Relaxed point defects in LiPrTiO4 (P4/nmm)

Each is one defect in a periodic cell, named by the atoms that it adds and removes. Nearby atoms may have rearranged, and its site needn't be the most stable one. Unless it was free, the lattice is the bulk crystal's, which may come from another functional.

O in place of one Li atom (Li15O65Pr16Ti16, charge -2, atomic moments summing to 0.9 μB), loosely relaxed in r2SCAN:
112
Lattice="7.4502 7.4502 0 -7.4502 7.4502 0 0 0 12.2077" pbc="T T T"
Li -2.75 2.771 0.026
Li 0.925 6.533 0.011
Li 4.683 6.527 0.018
Li -0.914 8.382 0.029
Li 6.517 8.36 0.024
Li 1.194 2.416 0.175
O -0.892 2.775 0.749
O 2.896 3.159 0.695
O -4.583 6.165 0.658
O -0.929 6.495 0.709
O 2.807 6.55 0.716
O 2.8 10.218 0.705
O -0.925 10.27 0.712
O -0.919 13.952 0.745
O -5.318 8.381 1.525
Ti -4.692 6.649 2.354
Ti -4.665 10.15 2.397
Ti -0.913 2.799 2.529
Ti -0.953 6.518 2.488
Ti 2.793 6.486 2.506
Ti -0.941 10.249 2.493
Ti 2.794 10.286 2.498
Ti -0.916 13.959 2.526
O -2.826 6.577 2.938
O -2.798 2.801 3.002
O 0.928 2.817 3.041
O 2.786 4.644 3.01
O -4.668 4.668 2.989
O -0.957 4.674 3.019
O 0.925 6.511 2.996
O 4.654 6.512 3.014
O -0.905 8.384 2.966
O 2.795 8.381 3.004
O 6.502 8.38 2.994
O -2.809 10.199 2.965
O 0.928 10.252 3.001
O -0.949 12.093 3.03
O 0.926 13.95 3.042
O -4.657 8.395 3.448
Pr 4.614 4.621 4.642
Pr -2.846 4.703 4.628
Pr 0.953 4.655 4.646
Pr 0.942 8.384 4.621
Pr 4.642 8.385 4.63
Pr 0.965 12.115 4.648
Pr 0.857 0.93 4.702
Pr -2.724 8.381 4.69
O 2.785 6.518 5.141
O -0.97 6.566 5.143
O 2.796 10.255 5.141
O -0.931 2.761 5.156
O 6.528 6.549 5.158
O -0.964 10.194 5.15
O 2.808 2.973 5.257
O -4.645 6.345 5.258
O -2.755 4.636 7.027
O 0.884 4.686 7.028
O -6.48 8.397 7.049
O -2.816 8.373 7.046
O 0.97 8.386 7.005
O 4.592 8.381 6.998
O -2.748 12.134 7.034
O 0.896 12.055 7.037
Pr -0.937 2.812 7.51
Pr -0.928 6.51 7.515
Pr 2.786 6.538 7.508
Pr -0.926 10.243 7.513
Pr 2.789 10.225 7.513
Pr -0.938 13.952 7.508
Pr -4.634 6.512 7.552
Pr -4.64 10.245 7.556
O -0.911 8.381 9.132
O 6.501 8.38 9.09
O 0.929 13.951 9.142
O 0.927 2.804 9.172
O -0.922 4.655 9.171
O 2.801 4.671 9.169
O -2.774 6.506 9.203
O 0.933 6.533 9.158
O 4.658 6.531 9.152
O -4.648 8.377 9.213
O 2.798 8.381 9.202
O 0.932 10.231 9.174
O 4.662 10.231 9.154
O -2.776 10.251 9.194
O -0.924 12.104 9.168
O 2.805 12.091 9.186
Ti 0.921 0.925 9.636
Ti -2.771 4.638 9.662
Ti 0.938 4.665 9.667
Ti -2.78 8.38 9.692
Ti 0.929 8.378 9.678
Ti 4.669 8.38 9.663
Ti -2.78 12.119 9.651
Ti 0.934 12.098 9.654
O 0.764 0.873 11.372
O -2.728 4.578 11.433
O 0.932 4.74 11.428
O 4.706 4.724 11.421
O -2.644 8.383 11.435
O 0.919 12.075 11.429
O 0.924 8.381 11.467
O 4.688 8.377 11.455
Li 2.795 4.78 12.093
Li 2.82 11.974 12.084
Li -0.869 4.607 12.188
Li -2.855 6.543 12.15
Li -6.356 6.601 12.198
Li 2.806 8.382 12.194
Li -2.857 10.216 12.153
Li 0.924 10.242 12.203
Li -0.911 12.128 12.18

O in place of one Li atom (Li15O65Pr16Ti16, charge +2, atomic moments summing to 0.9 μB), loosely relaxed in r2SCAN:
112
Lattice="7.4502 7.4502 0 -7.4502 7.4502 0 0 0 12.2077" pbc="T T T"
Li 0.703 3.031 0.002
Li 0.912 6.546 0.012
Li -0.88 8.37 0.023
O -5.063 8.795 0.038
Li -2.724 10.163 0.02
Li 0.941 10.229 -0.001
Li -0.911 12.083 -0.001
Li 6.394 8.409 0.098
O 2.538 2.589 0.618
O -0.985 2.814 0.741
O -0.944 6.523 0.728
O 2.793 6.535 0.705
O -0.897 10.234 0.74
O 2.796 10.232 0.729
O -0.87 13.999 0.667
O -4.682 6.335 0.772
Ti -0.961 2.79 2.536
Ti -4.66 6.45 2.521
Ti -0.935 6.512 2.5
Ti 2.797 6.517 2.489
Ti -0.904 10.23 2.518
Ti 2.793 10.226 2.509
Ti -0.912 13.958 2.458
O 2.786 4.632 2.916
O -0.933 4.643 3.019
O -2.793 6.489 3.017
O 0.937 6.512 2.991
O 4.675 6.512 2.963
O -0.914 8.364 3.005
O 2.804 8.369 2.999
O 6.518 8.357 2.992
Ti -4.669 10.188 2.996
O -2.784 10.215 2.98
O 0.944 10.227 3.014
O 4.655 10.224 3.033
O -0.92 12.105 2.98
O 0.917 13.943 3.038
O 0.893 2.763 3.07
O -4.677 8.324 3.061
O 2.794 12.069 3.072
Pr -2.736 12.161 4.622
Pr -2.801 4.623 4.667
Pr 0.888 4.721 4.671
Pr -6.602 8.279 4.682
Pr -2.718 8.304 4.664
Pr 0.956 8.377 4.658
Pr 4.651 8.365 4.672
Pr 0.938 12.07 4.682
O -4.642 10.256 4.97
O 2.825 6.49 5.137
O -0.918 10.256 5.14
O -0.935 2.742 5.185
O -4.678 6.508 5.204
O -0.923 6.504 5.163
O 2.803 10.203 5.182
O -0.924 13.97 5.205
O -2.783 4.646 7.04
O 0.974 4.649 7.02
O -2.782 8.405 6.998
O 0.973 8.367 7.022
O -2.793 12.095 6.997
O 4.673 8.346 7.064
O 0.917 12.1 7.066
O -6.532 8.364 7.23
Pr -1 2.84 7.532
Pr -4.581 6.437 7.536
Pr -0.901 6.525 7.533
Pr 2.807 6.522 7.529
Pr -0.899 10.232 7.519
Pr 2.796 10.215 7.543
Pr -4.556 10.33 7.513
Pr -0.992 13.905 7.577
O 0.959 2.826 9.149
O -4.601 8.399 9.13
O -0.898 8.378 9.131
O -0.92 4.659 9.184
O 2.816 4.656 9.203
O -6.493 6.509 9.24
O -2.768 6.515 9.185
O 0.949 6.519 9.172
O 4.661 6.498 9.241
Ti -6.466 8.391 9.188
O 2.805 8.369 9.204
O 0.945 10.228 9.188
O 4.661 10.236 9.212
O -2.773 10.256 9.168
O -0.933 12.091 9.22
O 2.808 12.085 9.196
O -0.912 0.935 9.269
Ti -2.789 4.658 9.702
Ti 0.935 4.685 9.668
Ti -2.731 8.382 9.682
Ti 0.946 8.38 9.694
Ti 4.657 8.376 9.713
Ti -2.786 12.085 9.744
Ti 0.942 12.075 9.686
O -2.622 8.403 11.431
O -2.801 4.667 11.474
O 0.912 4.713 11.462
O 0.938 8.379 11.474
O 4.643 8.382 11.497
O -2.826 12.045 11.535
O 0.937 12.063 11.464
O 1.174 1.197 11.632
Li 2.766 4.773 12.122
Li -1.013 4.738 12.204
Li -6.438 6.442 12.178
Li 4.663 6.51 12.203
Li -2.897 6.616 12.206
Li 2.791 8.383 12.204
Li 4.63 10.262 12.189
Li 2.802 12.048 12.18

O in place of one Pr atom (Li16O65Pr15Ti16, charge -1, atomic moments summing to 1.7 μB), loosely relaxed in r2SCAN:
112
Lattice="7.4502 7.4502 0 -7.4502 7.4502 0 0 0 12.2077" pbc="T T T"
Li -2.789 2.79 0.03
Li -0.933 4.654 0.046
Li 2.788 4.656 0.02
Li -2.804 6.521 0.028
Li 4.662 6.524 0.029
Li -2.804 10.243 0.029
Li -0.932 12.11 0.047
Li 2.788 12.107 0.02
Li 0.925 2.806 0.062
Li -4.654 8.382 0.08
Li 6.509 8.382 0.071
Li 0.925 13.958 0.062
O -0.932 2.792 0.714
O 2.787 2.804 0.709
O -4.661 6.508 0.708
O -0.93 6.536 0.716
O 2.785 6.526 0.719
O 6.516 6.52 0.713
O -0.927 10.227 0.717
O 2.783 10.237 0.72
Ti -0.898 2.757 2.516
Ti 2.753 2.762 2.51
Ti -0.943 6.518 2.516
Ti 2.796 6.513 2.52
Ti -4.697 6.551 2.51
Ti 6.552 6.556 2.516
Ti -0.942 10.245 2.516
Ti 2.796 10.251 2.521
O 0.929 2.853 2.925
O -4.591 8.382 2.892
O 6.454 8.381 2.918
O 0.929 13.91 2.923
O -0.939 4.667 2.974
O 2.79 4.664 3.002
O -2.791 6.512 2.993
O 0.925 6.519 3.028
O 4.644 6.515 2.986
O -0.941 8.381 3.041
O 2.793 8.382 3.024
O -2.791 10.25 2.992
O 0.925 10.245 3.028
O 4.644 10.249 2.986
O -0.939 12.096 2.974
O 2.791 12.1 3.003
Pr -2.788 4.649 4.635
Pr 0.912 4.598 4.637
Pr 4.659 4.664 4.633
Pr -2.859 8.38 4.636
Pr 4.719 8.382 4.639
Pr 0.912 12.163 4.636
Pr 0.933 8.383 4.654
O -1.104 2.976 5.193
O -4.497 6.386 5.189
O -0.927 6.508 5.184
O 2.784 6.533 5.183
O 2.784 10.231 5.183
O -0.929 10.256 5.183
O -4.496 10.378 5.189
O -1.106 13.786 5.193
O -6.07 8.378 5.491
O -6.5 8.379 6.719
O 0.942 4.648 7.043
O -2.78 8.383 7.045
O 4.649 8.381 7.047
O 0.943 12.117 7.042
O -2.813 4.659 7.095
O 4.636 4.655 7.095
O 0.915 8.381 7.066
Pr -1.02 2.887 7.495
Pr 2.874 2.884 7.526
Pr -4.575 6.43 7.525
Pr -0.928 6.538 7.519
Pr 2.776 6.528 7.518
Pr -0.926 10.225 7.519
Pr 2.777 10.236 7.517
Pr -1.018 13.878 7.496
O -0.889 0.934 9.057
O 0.928 2.761 9.087
O -6.52 6.552 9.089
O -4.693 8.382 9.078
O -2.795 2.799 9.199
O -0.938 4.666 9.189
O 2.794 4.663 9.212
O -2.796 6.517 9.205
O 0.928 6.511 9.195
O 4.655 6.516 9.199
O -0.943 8.382 9.212
O 2.805 8.382 9.193
O -2.796 10.248 9.205
O 0.929 10.253 9.193
O -0.937 12.097 9.189
O 2.794 12.103 9.211
Ti 0.93 0.932 9.715
Ti 0.925 4.638 9.664
Ti -2.794 4.656 9.707
Ti 4.656 4.659 9.707
Ti -2.816 8.382 9.667
Ti 0.934 8.382 9.679
Ti 4.68 8.382 9.651
Ti 0.925 12.125 9.665
O 0.918 4.634 11.447
O -2.834 8.382 11.45
O 4.688 8.381 11.435
O 0.918 12.127 11.447
O 0.927 0.934 11.483
O -2.788 4.656 11.486
O 0.937 8.384 11.459
O -2.787 12.111 11.486
Li 0.928 6.518 12.206
Li -0.94 8.382 12.189
Li 2.802 8.382 12.2
Li 0.928 10.246 12.206

O in place of one Pr atom (Li16O65Pr15Ti16, charge -3), loosely relaxed in r2SCAN:
112
Lattice="7.4502 7.4502 0 -7.4502 7.4502 0 0 0 12.2077" pbc="T T T"
Li -0.949 4.678 0.012
Li 2.781 4.672 0.003
Li -2.82 6.522 0.011
Li 0.922 6.535 0.01
Li 4.667 6.52 0.033
Li -2.81 10.236 0.042
Li 0.936 10.207 0.036
Li -0.917 12.078 0.049
Li 2.791 12.085 0.019
Li -4.684 8.391 0.076
O -0.938 2.813 0.672
O 2.778 2.831 0.689
O -4.678 6.492 0.677
O 2.779 6.537 0.711
O -0.935 6.559 0.718
O -0.925 10.182 0.714
O 2.804 10.213 0.716
O -0.903 13.966 0.657
Ti -0.894 2.763 2.474
Ti 2.753 2.776 2.493
Ti -4.699 6.538 2.482
Ti -0.949 6.521 2.526
Ti 2.806 6.52 2.516
Ti -0.938 10.232 2.517
Ti 2.815 10.239 2.519
Ti -0.879 14.002 2.461
O -4.617 8.382 2.821
O 6.482 8.38 2.842
O 0.928 2.85 2.902
O -0.933 4.665 2.94
O -2.797 6.514 2.948
O 4.669 6.513 2.93
O -2.787 10.25 2.924
O -0.917 12.096 2.92
O 2.798 12.085 2.942
O 0.934 13.918 2.92
O -2.784 2.79 2.981
O 2.792 4.677 2.962
O 0.931 6.531 3.007
O 2.828 8.378 3.047
O 0.939 10.224 2.991
O -0.96 8.379 3.096
Pr -2.783 4.647 4.644
Pr 0.924 4.563 4.631
Pr -2.965 8.391 4.633
Pr 4.81 8.363 4.637
Pr -2.772 12.114 4.615
Pr 0.933 12.193 4.629
Pr 0.943 8.383 4.651
O -4.438 6.317 5.14
O -4.387 10.429 5.115
O -1.083 2.934 5.191
O -0.901 6.428 5.157
O 6.336 6.376 5.185
O 2.802 6.531 5.16
O -0.883 10.326 5.155
O 2.756 10.262 5.168
O -5.794 8.576 6.388
O 0.988 4.633 7.023
O -2.677 8.398 7.009
O 0.896 8.37 7.033
O 4.659 8.383 7.038
O 0.925 12.209 7.032
O -2.818 4.63 7.103
O 4.641 4.67 7.09
O 0.618 0.768 7.374
Pr -4.719 6.541 7.43
Pr -0.96 2.792 7.496
Pr 2.849 2.888 7.456
Pr -0.955 6.532 7.49
Pr 2.783 6.515 7.503
Pr -0.946 10.215 7.498
Pr 2.81 10.261 7.503
Pr -1.008 13.883 7.508
O -2.843 6.534 9.142
O 0.916 6.525 9.146
O -4.683 8.405 9.094
O 0.924 10.229 9.12
O 0.916 2.815 9.174
O -0.945 4.679 9.157
O 2.785 4.684 9.245
O 4.639 6.511 9.213
O -0.956 8.374 9.227
O 2.785 8.38 9.157
O -2.809 10.245 9.195
O 4.65 10.24 9.198
O -0.942 12.069 9.199
O 2.771 12.083 9.186
O 6.492 8.369 9.252
O 0.919 13.942 9.361
Ti -2.817 4.672 9.632
Ti 0.92 8.382 9.645
Ti 0.924 0.938 9.668
Ti 4.65 4.649 9.705
Ti 0.915 4.659 9.668
Ti -2.839 8.382 9.658
Ti 4.649 8.378 9.689
Ti 0.924 12.093 9.7
O -2.797 4.676 11.43
O -2.848 8.376 11.448
O 0.942 8.382 11.436
O 0.955 0.978 11.464
O 0.898 4.684 11.458
O 4.636 8.378 11.476
O 0.93 12.024 11.488
O -2.782 12.1 11.493
Li -6.511 6.511 12.108
Li -0.95 8.374 12.139
Li -0.916 0.941 12.203
Li -2.792 2.799 12.194
Li 0.927 2.818 12.202
Li 2.795 8.376 12.198

O in place of one Pr atom (Li16O65Pr15Ti16, charge -2, atomic moments summing to 0.9 μB), loosely relaxed in r2SCAN:
112
Lattice="7.4502 7.4502 0 -7.4502 7.4502 0 0 0 12.2077" pbc="T T T"
Li -0.925 0.931 0.024
Li -2.786 2.791 0.007
Li 0.928 2.807 0.003
Li -0.934 4.669 0.045
Li 2.785 4.666 0.016
Li -2.81 6.527 0.027
Li 0.926 6.534 0.009
Li 4.663 6.521 0.026
Li -2.812 10.241 0.022
Li 0.928 10.232 0.024
Li -0.932 12.094 0.039
Li 2.789 12.097 0.018
Li -4.67 8.383 0.064
O -0.929 2.793 0.684
O 2.782 2.809 0.694
O -4.673 6.504 0.691
O 2.784 6.537 0.714
O -0.93 6.557 0.717
O -0.938 10.208 0.718
O 2.794 10.226 0.713
O -0.921 13.967 0.683
Ti -0.895 2.757 2.488
Ti 2.75 2.765 2.498
Ti -4.701 6.547 2.495
Ti -0.944 6.521 2.521
Ti 2.801 6.517 2.518
Ti -0.946 10.242 2.521
Ti 2.804 10.245 2.517
Ti -0.891 14.003 2.487
O 0.927 2.851 2.908
O -0.937 4.665 2.942
O -4.605 8.381 2.869
O 6.465 8.38 2.881
O -0.936 12.097 2.948
O 0.929 13.91 2.918
O 2.791 4.669 2.969
O -2.795 6.516 2.968
O 0.928 6.527 3.019
O 4.655 6.515 2.961
O 2.809 8.381 3.036
O -2.796 10.247 2.976
O 0.93 10.234 3.003
O 4.656 10.243 2.977
O 2.794 12.093 2.967
O -0.953 8.382 3.072
Pr -2.787 4.646 4.629
Pr 0.917 4.575 4.632
Pr 4.659 4.662 4.63
Pr -2.906 8.382 4.636
Pr 0.94 8.382 4.649
Pr 4.759 8.377 4.639
Pr 0.92 12.181 4.629
O -1.1 2.971 5.191
O 2.974 2.976 5.165
O -4.458 6.339 5.169
O 6.326 6.351 5.19
O -0.924 6.469 5.168
O 2.795 6.523 5.17
O 2.763 10.249 5.171
O -0.9 10.295 5.167
O -5.794 8.386 6.122
O 0.952 4.625 7.035
O -2.696 8.384 7.03
O 0.909 8.378 7.048
O 4.637 8.391 7.042
O 0.944 12.154 7.033
O 0.68 0.925 7.113
O -2.822 4.653 7.098
O 4.633 4.653 7.097
Pr -1.007 2.86 7.494
Pr 2.846 2.869 7.482
Pr -4.617 6.444 7.485
Pr -0.932 6.548 7.504
Pr 2.782 6.524 7.507
Pr -0.949 10.219 7.503
Pr 2.799 10.24 7.508
Pr -0.998 13.897 7.494
O -0.92 0.929 9.128
O -4.681 8.383 9.055
O 0.926 10.242 9.15
O -2.793 2.796 9.208
O 0.925 2.797 9.16
O -0.94 4.679 9.177
O 2.787 4.674 9.214
O -2.813 6.522 9.181
O 0.925 6.523 9.168
O 4.654 6.516 9.19
O -0.946 8.384 9.229
O 2.798 8.382 9.183
O -2.815 10.244 9.193
O -0.939 12.084 9.185
O 2.788 12.089 9.212
O 0.926 13.967 9.179
Ti 0.932 0.933 9.668
Ti -2.799 4.661 9.687
Ti 0.922 4.654 9.672
Ti 4.65 4.655 9.689
Ti -2.823 8.382 9.657
Ti 0.93 8.384 9.667
Ti 4.669 8.38 9.663
Ti 0.924 12.109 9.674
O -6.505 8.389 11.448
O -2.847 8.381 11.443
O 4.67 8.374 11.449
O -2.787 4.667 11.473
O 0.912 4.67 11.458
O 0.94 8.39 11.452
O -2.789 12.108 11.475
O 0.918 12.083 11.46
Li -0.948 8.383 12.16
Li 2.802 8.381 12.192
Li 0.93 13.957 12.196

O in place of one Ti atom (Li16O65Pr16Ti15, charge -2), loosely relaxed in r2SCAN:
112
Lattice="7.4502 7.4502 0 -7.4502 7.4502 0 0 0 12.2077" pbc="T T T"
Li -2.806 6.55 0.036
Li 4.607 6.458 0.046
Li 0.925 10.255 0.008
Li -0.94 12.069 0.001
Li 2.726 8.376 0.137
Li 6.357 8.361 0.18
O -4.734 6.549 0.671
O -0.896 6.512 0.741
O 2.744 6.458 0.747
O -4.691 10.205 0.679
O -0.939 10.229 0.747
O -1.024 2.83 0.766
O 2.791 10.285 0.756
O -0.991 13.904 0.758
Ti -0.951 2.807 2.543
Ti -4.683 6.538 2.453
Ti -0.935 6.519 2.527
Ti 2.786 6.492 2.533
Ti -4.668 10.22 2.461
Ti -0.942 10.234 2.533
Ti 2.797 10.264 2.541
Ti -0.939 13.944 2.532
O -2.81 6.53 2.924
O 0.928 2.787 2.954
O 2.798 4.63 3.016
O -4.658 4.681 3.012
O -0.938 4.665 3.031
O 4.652 6.499 3.007
O -4.664 8.378 3.003
O -0.918 8.377 3.016
O 2.803 8.378 2.954
O 6.496 8.376 2.99
O -2.806 10.231 2.995
O 0.937 10.25 3.016
O -0.932 12.092 3.026
O 0.929 13.969 3.019
O -2.8 2.807 3.082
O 0.936 6.51 3.069
Pr 0.934 0.937 4.66
Pr 0.945 4.634 4.667
Pr -2.807 4.699 4.692
Pr -2.806 8.365 4.675
Pr 0.954 8.399 4.665
Pr 4.673 8.356 4.683
Pr -2.789 12.095 4.693
Pr 0.937 12.112 4.682
O -1.026 6.533 5.127
O 2.892 6.578 5.142
O -0.928 10.249 5.137
O -0.843 2.817 5.152
O 2.763 2.777 5.189
O -4.607 6.528 5.202
O 2.794 10.206 5.156
O -0.932 13.934 5.157
O 0.965 4.918 6.946
O -6.598 8.295 6.944
O -2.758 4.55 7.032
O -2.734 8.42 7.018
O 0.967 8.363 6.993
O -2.788 12.096 7.036
O 0.955 12.055 7.005
O 4.81 8.42 7.062
Pr -0.885 2.753 7.544
Pr -0.893 6.536 7.52
Pr 2.831 6.52 7.535
Pr 2.853 10.248 7.542
Pr -0.906 10.254 7.532
Pr -4.6 10.209 7.609
Pr -0.802 14.013 7.608
Pr -4.684 6.582 7.652
O 0.975 3.017 8.871
O 0.969 10.215 9.126
O -0.923 4.688 9.152
O 2.861 4.718 9.201
O -2.752 6.5 9.165
O 0.97 6.551 9.194
O 4.732 6.57 9.197
O -4.529 8.409 9.206
O -0.887 8.383 9.155
O 2.822 8.389 9.181
O -2.72 10.271 9.221
O 2.868 12.026 9.193
O -0.911 12.097 9.172
O 1.011 13.822 9.167
O -2.669 2.733 9.289
Ti 0.951 4.648 9.63
Ti -2.751 4.664 9.686
O 6.596 8.148 9.687
Ti -2.804 8.38 9.688
Ti 0.93 8.392 9.688
Ti -2.753 12.118 9.686
Ti 0.959 12.114 9.678
Ti 4.61 8.378 9.831
O 0.144 1.493 10.413
O 0.911 4.59 11.45
O -2.788 4.699 11.482
O -2.781 8.357 11.499
O 0.935 8.397 11.491
O -2.792 12.094 11.483
O 0.913 12.066 11.493
O 0.642 0.85 11.617
O 4.528 8.368 11.613
Li -4.774 8.351 11.807
Li 0.823 13.916 12.02
Li 2.753 4.604 12.142
Li 0.925 6.477 12.133
Li -2.837 2.841 12.201
Li 0.815 2.769 12.175
Li -0.93 4.661 12.189
Li -0.929 8.373 12.202
Li -2.81 10.198 12.19
Li 2.762 12.131 12.173

O in place of one Ti atom (Li16O65Pr16Ti15, charge -1, atomic moments summing to 0.9 μB), loosely relaxed in r2SCAN:
112
Lattice="7.4502 7.4502 0 -7.4502 7.4502 0 0 0 12.2077" pbc="T T T"
Li -2.805 6.548 0.012
Li 4.616 6.465 0.022
Li -0.927 12.082 0.01
Li 2.719 8.375 0.125
Li 0.883 2.885 0.184
Li 6.285 8.381 0.283
O -0.908 6.508 0.731
O 2.759 6.459 0.737
O 6.487 6.499 0.74
O -4.75 6.585 0.65
O -4.653 10.221 0.691
O -0.929 10.229 0.738
O 2.779 10.28 0.744
O -1.026 2.826 0.782
Ti -4.682 6.544 2.44
Ti -0.936 6.522 2.517
Ti 2.791 6.494 2.523
Ti -4.641 10.228 2.481
Ti -0.931 10.23 2.524
Ti 2.792 10.262 2.529
Ti -0.93 13.943 2.529
Ti -0.959 2.817 2.57
O 0.936 2.796 2.914
O -2.812 6.529 2.92
O 2.803 8.375 2.948
O 2.81 4.633 3.024
O -4.66 4.683 2.985
O -0.942 4.672 3.03
O -6.517 6.526 3.011
O 0.939 6.505 3.043
O 4.659 6.5 2.998
O -4.655 8.379 2.993
O -0.917 8.374 3.009
O 6.498 8.376 2.985
O -2.791 10.231 3.008
O 0.939 10.242 3.018
O -0.923 12.092 2.994
O -2.809 2.807 3.077
Pr 0.948 4.634 4.649
Pr -6.504 8.387 4.643
Pr -2.814 4.705 4.68
Pr -2.804 8.361 4.675
Pr 0.954 8.379 4.655
Pr 4.662 8.356 4.665
Pr -2.775 12.091 4.685
Pr 0.941 12.115 4.666
O -0.841 2.818 5.108
O -1.007 6.527 5.135
O 2.875 6.569 5.149
O -0.92 10.249 5.136
O -0.937 13.908 5.141
O 2.748 2.759 5.18
O -4.607 6.527 5.202
O 2.792 10.204 5.15
O 0.807 0.869 6.951
O -2.747 4.548 7.033
O 4.65 4.654 7.044
O 0.959 4.81 6.97
O 0.967 8.344 6.996
O -2.742 8.411 7.028
O 0.958 12.046 7.001
O 4.834 8.414 7.065
Pr -0.873 2.787 7.495
Pr -0.895 6.517 7.522
Pr 2.82 6.496 7.529
Pr -0.912 10.233 7.523
Pr 2.846 10.242 7.522
Pr -0.814 13.982 7.538
Pr -4.687 6.568 7.635
Pr -4.625 10.204 7.608
O 0.959 2.939 8.972
O 0.967 10.202 9.129
O -0.912 12.081 9.148
O 0.989 13.826 9.147
O -0.917 4.678 9.17
O 2.856 4.709 9.215
O -2.759 6.487 9.169
O 0.968 6.529 9.193
O 4.772 6.585 9.193
O -4.546 8.394 9.203
O -0.9 8.368 9.153
O 2.814 8.375 9.181
O -2.735 10.265 9.217
O 2.867 12.015 9.184
O -2.633 2.704 9.271
Ti 0.949 4.626 9.66
Ti -2.749 4.651 9.679
Ti -2.818 8.375 9.677
Ti 0.901 8.376 9.68
Ti -2.742 12.109 9.673
Ti 0.954 12.107 9.659
O 6.674 8.104 9.845
Ti 4.551 8.371 9.796
O -0.061 1.571 10.562
O 0.914 4.593 11.474
O -2.797 4.689 11.473
O -2.773 8.366 11.489
O 0.924 8.386 11.479
O -2.768 12.101 11.468
O 0.908 12.079 11.472
O 0.68 0.988 11.573
O 4.516 8.374 11.584
Li -4.668 8.415 11.909
Li 0.829 13.933 11.991
Li 2.791 4.622 12.13
Li -0.95 4.661 12.189
Li 0.924 6.479 12.155
Li -0.931 8.371 12.202
Li -2.776 10.217 12.18
Li 0.922 10.255 12.191
Li 4.598 10.296 12.202
Li 2.751 12.137 12.169

Li in place of one O atom (Li17O63Pr16Ti16, charge +1), relaxed in r2SCAN:
112
Lattice="7.4502 7.4502 0 -7.4502 7.4502 0 0 0 12.2077" pbc="T T T"
Li -0.913 4.668 0.048
Li -2.754 6.543 0.013
Li 0.961 6.521 0.001
Li -2.756 10.22 0.016
Li 4.646 10.248 0.002
Li -0.915 12.093 0.047
Li 2.797 8.38 0.071
O -0.913 2.742 0.739
O -4.646 6.58 0.717
O 6.532 6.568 0.739
O -4.653 10.184 0.715
O -0.895 6.548 0.753
O 2.808 6.477 0.758
O -0.888 10.214 0.754
O 2.802 10.284 0.76
Li 0.845 0.929 1.726
Ti -0.961 2.81 2.529
Ti -4.607 6.497 2.507
Ti -0.897 6.542 2.536
Ti 2.797 6.508 2.544
Ti 6.489 6.502 2.53
Ti -0.895 10.22 2.535
Ti -4.609 10.266 2.506
Ti 2.795 10.254 2.545
O 0.963 2.622 2.903
O -6.487 6.691 2.896
O -2.79 2.818 3.046
O -0.9 4.655 2.977
O -2.779 6.589 3.009
O 2.814 8.381 2.969
O 6.508 8.381 3.004
O -2.778 10.172 3.001
O -0.898 12.107 2.978
O 2.794 4.636 3.088
O -4.657 4.676 3.089
O 0.952 6.505 3.053
O 4.66 6.494 3.053
O -0.875 8.381 3.08
O 0.952 10.257 3.061
Pr 0.928 4.618 4.691
Pr -2.762 4.684 4.693
Pr -6.496 8.381 4.747
Pr -2.784 8.382 4.706
Pr 0.978 8.38 4.702
Pr 4.657 8.382 4.687
Pr -2.763 12.076 4.694
Pr 0.93 12.146 4.693
O -0.863 2.841 5.159
O -0.939 6.439 5.178
O -4.67 6.603 5.159
O 2.814 6.596 5.181
O -4.66 10.162 5.159
O 2.824 10.164 5.181
O -0.95 10.322 5.177
O -0.853 13.922 5.159
O -2.831 4.652 7.041
O 4.622 4.668 7.042
O 0.877 8.385 7.05
O 0.922 0.936 7.11
O 0.999 4.642 7.051
O -2.776 8.376 7.079
O 4.77 8.377 7.055
O 1 12.111 7.05
Pr -0.915 6.53 7.546
Pr 2.815 6.489 7.544
Pr -0.912 10.232 7.547
Pr 2.812 10.272 7.543
Pr -0.912 2.774 7.563
Pr -4.64 6.517 7.57
Pr 6.534 6.536 7.562
Pr -4.644 10.245 7.569
O 2.809 8.382 9.129
O -2.781 2.798 9.208
O 0.943 2.788 9.247
O 2.812 4.645 9.242
O -4.638 4.667 9.243
O -0.914 4.655 9.172
O -6.508 6.524 9.24
O -2.77 6.516 9.202
O 0.953 6.517 9.199
O 4.67 6.514 9.214
O -4.645 8.381 9.25
O -0.902 8.381 9.219
O -2.771 10.246 9.197
O 0.955 10.246 9.203
O -0.914 12.107 9.173
O -0.919 0.93 9.284
Ti -2.77 4.66 9.71
Ti 0.944 4.666 9.7
Ti -6.505 8.38 9.738
Ti -2.759 8.381 9.688
Ti 0.96 8.381 9.686
Ti 4.644 8.382 9.689
Ti -2.77 12.102 9.709
Ti 0.944 12.097 9.7
O -2.756 4.667 11.498
O 0.927 4.672 11.487
O -2.737 8.382 11.471
O 0.984 8.381 11.473
O 4.599 8.383 11.476
O -2.756 12.095 11.498
O 0.928 12.093 11.487
O -6.516 8.38 11.555
Li 0.944 2.842 12.116
Li -4.578 8.38 12.1
Li 6.444 8.381 12.061
Li 0.944 13.919 12.123
Li 2.813 4.641 12.188
Li -4.637 4.669 12.19
Li 4.646 6.514 12.204
Li -0.884 8.381 12.182
Li 0.961 10.242 12.205
